Relaxed surfaces of Te3Zn4Sb2 (I41/amd)

Miller indices refer to the conventional cell with roughly a = 4.3 Å, c = 55.6 Å. A slab's termination, or an adsorbate's site, needn't be the most stable one. Unless it was free, the lattice is the bulk crystal's, which may come from another functional.

A (101) slab (12 Sb, 18 Te and 24 Zn atoms), relaxed in r2SCAN+rVV10:
54
Lattice="4.3654 0 0 -2.1827 27.2909 0 0 0 26.9679" pbc="T T F"
Te 0 10.534 7.091
Te 0 16.49 7.623
Zn 2.183 9.263 7.686
Sb 2.183 20.707 7.892
Zn 2.183 15.259 8.266
Te 2.183 26.871 8.455
Sb 0 5.491 8.656
Zn 0 21.898 8.793
Zn 2.183 0.677 9.304
Sb 2.183 7.205 9.262
Zn 0 11.662 9.452
Te 2.183 13.138 9.75
Zn 0 17.608 10.007
Sb 2.183 19.107 10.146
Te 0 23.809 10.588
Zn 2.183 25.325 10.581
Zn 0 4.103 10.874
Te 2.183 2.568 11.073
Zn 2.183 8.49 11.555
Te 0 9.999 11.557
Zn 2.183 14.444 12.047
Te 0 15.952 12.078
Sb 2.183 20.698 12.476
Zn 0 22.146 12.636
Te 2.183 26.667 12.892
Zn 2.183 0.858 13.119
Sb 0 5.199 13.295
Sb 2.183 6.962 13.673
Zn 0 11.303 13.848
Te 2.183 12.785 14.075
Zn 0 17.307 14.332
Sb 2.183 18.755 14.492
Te 0 23.501 14.889
Zn 2.183 25.008 14.921
Te 2.183 2.163 15.411
Zn 0 3.671 15.413
Te 0 9.594 15.895
Zn 2.183 8.059 16.094
Zn 2.183 14.128 16.386
Te 0 15.643 16.38
Sb 2.183 20.346 16.822
Zn 0 21.845 16.961
Te 2.183 26.315 17.218
Zn 2.183 0.499 17.515
Sb 0 4.956 17.706
Zn 0 11.484 17.664
Zn 0 17.554 18.175
Sb 2.183 6.67 18.312
Te 2.183 12.582 18.513
Zn 2.183 24.194 18.702
Sb 2.183 18.746 19.076
Zn 0 2.899 19.282
Te 0 22.962 19.345
Te 2.183 1.628 19.877

A (1 1 18) slab (20 Sb, 30 Te and 40 Zn atoms), relaxed in r2SCAN+rVV10:
90
Lattice="6.1736 0 0 0 38.8822 0 0 0 23.1319" pbc="T T F"
Sb 0.26 4.188 6.988
Sb 4.52 6.234 6.985
Sb 4.371 23.629 6.988
Sb 0.11 25.675 6.985
Te 4.593 10.578 7.115
Te 4.581 14.882 7.079
Te 4.537 19.185 7.1
Te 0.037 30.019 7.115
Te 0.049 34.323 7.079
Te 0.093 38.626 7.1
Zn 5.193 2.017 7.729
Zn 5.611 21.458 7.729
Zn 5.782 8.353 7.788
Zn 5.799 12.724 7.83
Zn 5.77 17.027 7.831
Zn 5.022 27.794 7.788
Zn 5.005 32.165 7.83
Zn 5.034 36.468 7.831
Sb 3.102 1.921 9.312
Zn 3.394 6.346 9.331
Zn 3.214 10.577 9.338
Zn 3.189 14.879 9.304
Zn 3.107 19.239 9.287
Sb 1.528 21.362 9.312
Zn 1.236 25.787 9.331
Zn 1.417 30.018 9.338
Zn 1.441 34.32 9.304
Zn 1.523 38.68 9.287
Sb 1.632 4.319 9.44
Te 1.662 8.421 9.414
Te 1.652 12.735 9.43
Te 1.624 17.048 9.439
Sb 2.999 23.76 9.44
Te 2.969 27.862 9.414
Te 2.978 32.176 9.43
Te 3.006 36.49 9.439
Zn 0.063 4.21 11.543
Te 4.706 14.887 11.505
Sb 4.646 19.151 11.457
Zn 4.567 23.651 11.543
Te 6.098 34.328 11.505
Sb 6.158 38.592 11.457
Te 4.706 6.351 11.627
Zn 0.124 8.5 11.551
Te 4.698 10.619 11.566
Zn 0.124 12.738 11.581
Zn 0.063 17.028 11.589
Te 6.098 25.792 11.627
Zn 4.506 27.942 11.551
Te 6.106 30.06 11.566
Zn 4.506 32.179 11.581
Zn 4.567 36.469 11.589
Sb 4.646 2.087 11.675
Sb 6.158 21.528 11.675
Te 1.624 4.19 13.693
Te 1.652 8.503 13.702
Te 1.662 12.817 13.718
Sb 1.632 16.919 13.692
Te 3.006 23.631 13.693
Te 2.978 27.944 13.702
Te 2.969 32.258 13.718
Sb 2.999 36.36 13.692
Zn 3.107 1.999 13.845
Zn 3.189 6.359 13.828
Zn 3.214 10.662 13.794
Zn 3.394 14.893 13.801
Sb 3.102 19.317 13.82
Zn 1.523 21.44 13.845
Zn 1.441 25.8 13.828
Zn 1.417 30.103 13.794
Zn 1.236 34.334 13.801
Sb 1.528 38.758 13.82
Zn 5.77 4.211 15.301
Zn 5.799 8.514 15.302
Zn 5.782 12.885 15.344
Zn 5.034 23.652 15.301
Zn 5.005 27.955 15.302
Zn 5.022 32.326 15.344
Zn 5.193 19.221 15.402
Zn 5.611 38.662 15.402
Te 4.537 2.053 16.032
Te 4.593 10.66 16.017
Te 0.093 21.494 16.032
Te 0.037 30.102 16.017
Te 4.581 6.356 16.053
Sb 4.52 15.005 16.146
Sb 0.26 17.05 16.144
Te 0.049 25.797 16.053
Sb 0.11 34.446 16.146
Sb 4.371 36.491 16.144

A (001) slab (8 Sb, 12 Te and 16 Zn atoms), relaxed in r2SCAN+rVV10 with the first 26 atoms held:
36
Lattice="6.1736 0 0 0 6.1736 0 0 0 41.4835" pbc="T T F"
Te 4.63 1.543 11.65
Te 1.543 4.63 11.65
Zn 0 0 13.144
Zn 3.087 3.087 13.144
Te 1.543 1.543 14.644
Te 4.63 4.63 14.644
Zn 3.087 0 16.161
Zn 0 3.087 16.161
Sb 4.63 1.543 17.546
Sb 1.543 4.63 17.546
Sb 0 0 19.356
Sb 3.087 3.087 19.356
Zn 1.543 1.543 20.742
Zn 4.63 4.63 20.742
Te 3.087 0 22.259
Te 0 3.087 22.259
Zn 4.63 1.543 23.758
Zn 1.543 4.63 23.758
Te 0 0 25.252
Te 3.087 3.087 25.252
Zn 1.543 1.543 26.746
Zn 4.63 4.63 26.746
Te 3.087 0 28.246
Te 0 3.087 28.246
Zn 4.63 1.543 29.763
Zn 1.543 4.63 29.763
Zn 0 0 8.494
Te 1.725 1.725 8.57
Te 4.448 4.448 8.57
Zn 3.087 0 10.129
Zn 0 3.087 10.129
Sb 0 0 31.17
Sb 3.087 3.087 31.17
Sb 1.775 1.311 33.023
Sb 4.398 4.862 33.023
Zn 0 3.087 33.126

A (103) slab (12 Sb, 18 Te and 24 Zn atoms), relaxed in r2SCAN+rVV10:
54
Lattice="4.3654 0 0 -2.1827 27.9805 0 0 0 25.9625" pbc="T T F"
Te 2.183 26.879 7.06
Te 0 9.912 7.304
Sb 2.183 19.464 7.396
Zn 2.183 8.558 7.718
Zn 0 18.132 7.874
Sb 0 4.7 8.147
Zn 0 27.793 8.052
Te 0 23.464 8.424
Zn 2.183 24.883 8.833
Te 0 15.636 8.864
Sb 2.183 6.305 8.997
Zn 2.183 14.307 9.248
Zn 0 10.615 9.816
Sb 2.183 20.286 10.041
Te 2.183 1.437 10.095
Zn 0 2.954 10.106
Te 2.183 12.034 10.376
Zn 0 21.797 10.357
Te 2.183 25.981 11.341
Zn 0 16.58 11.431
Zn 2.183 7.242 11.455
Te 0 8.727 11.681
Sb 2.183 17.996 11.695
Zn 0 27.381 11.824
Sb 0 3.732 12.654
Zn 2.183 13.032 12.853
Te 0 22.595 12.882
Te 0 14.523 13.08
Zn 2.183 24.086 13.11
Sb 2.183 5.406 13.308
Zn 0 9.737 14.139
Te 2.183 0.411 14.281
Sb 2.183 19.122 14.267
Zn 0 1.896 14.508
Zn 0 20.538 14.531
Te 2.183 11.137 14.621
Zn 0 15.321 15.605
Te 2.183 25.084 15.587
Zn 2.183 6.184 15.856
Te 0 7.7 15.867
Sb 2.183 16.832 15.922
Zn 0 26.503 16.147
Zn 2.183 22.811 16.714
Sb 0 2.832 16.965
Zn 2.183 12.235 17.129
Te 0 21.482 17.098
Te 0 13.654 17.539
Sb 2.183 4.438 17.816
Zn 0 9.325 17.911
Zn 0 18.987 18.089
Zn 0 0.58 18.244
Sb 2.183 17.654 18.566
Te 0 27.206 18.658
Te 2.183 10.239 18.903

A (100) slab (20 Sb, 30 Te and 40 Zn atoms), relaxed in r2SCAN+rVV10:
90
Lattice="4.3654 0 0 0 54.407 0 0 0 23.0108" pbc="T T F"
Sb 2.183 19.921 6.912
Te 0 29.983 6.907
Te 2.183 38.026 6.907
Sb 0 48.088 6.912
Sb 0 5.904 6.992
Sb 2.183 7.697 6.992
Te 2.183 13.729 7.001
Te 0 24.09 7.005
Te 2.183 43.918 7.005
Te 0 54.28 7.001
Zn 2.183 31.231 7.463
Zn 0 36.777 7.463
Zn 2.183 1.04 7.727
Zn 0 12.562 7.727
Zn 0 18.649 7.702
Zn 2.183 25.263 7.715
Zn 0 42.746 7.715
Zn 2.183 49.36 7.702
Zn 0 4.548 9.23
Zn 2.183 9.054 9.23
Sb 2.183 33.103 9.244
Sb 0 34.906 9.244
Zn 2.183 15.084 9.26
Te 0 16.596 9.324
Sb 2.183 21.286 9.318
Zn 0 22.777 9.303
Zn 0 28.764 9.264
Zn 2.183 39.245 9.264
Zn 2.183 45.231 9.303
Sb 0 46.723 9.318
Te 2.183 51.413 9.324
Zn 0 52.925 9.26
Te 2.183 3.037 9.368
Te 0 10.565 9.368
Te 2.183 27.281 9.353
Te 0 40.728 9.353
Zn 2.183 1.473 11.505
Sb 0 5.906 11.505
Sb 2.183 7.695 11.505
Zn 0 12.129 11.505
Te 2.183 13.629 11.505
Zn 0 18.063 11.505
Sb 2.183 19.517 11.505
Te 0 24.276 11.505
Zn 2.183 25.763 11.505
Te 0 30.253 11.505
Zn 2.183 31.778 11.505
Zn 0 36.231 11.505
Te 2.183 37.756 11.505
Zn 0 42.245 11.505
Te 2.183 43.733 11.505
Sb 0 48.491 11.505
Zn 2.183 49.946 11.505
Te 0 54.379 11.505
Te 2.183 3.037 13.643
Te 0 10.565 13.643
Te 0 16.596 13.687
Sb 2.183 21.286 13.693
Zn 0 22.777 13.708
Te 2.183 27.281 13.658
Zn 0 28.764 13.747
Zn 2.183 39.245 13.747
Te 0 40.728 13.658
Zn 2.183 45.231 13.708
Sb 0 46.723 13.693
Te 2.183 51.413 13.687
Zn 0 4.548 13.781
Zn 2.183 9.054 13.781
Zn 2.183 15.084 13.751
Sb 2.183 33.103 13.767
Sb 0 34.906 13.767
Zn 0 52.925 13.751
Zn 2.183 1.04 15.284
Zn 0 12.562 15.284
Zn 0 18.649 15.308
Zn 2.183 25.263 15.295
Zn 0 42.746 15.295
Zn 2.183 49.36 15.308
Zn 2.183 31.231 15.547
Zn 0 36.777 15.547
Sb 0 5.904 16.019
Sb 2.183 7.697 16.019
Te 2.183 13.729 16.01
Te 0 24.09 16.005
Te 2.183 43.918 16.005
Te 0 54.28 16.01
Sb 2.183 19.921 16.098
Te 0 29.983 16.104
Te 2.183 38.026 16.104
Sb 0 48.088 16.098
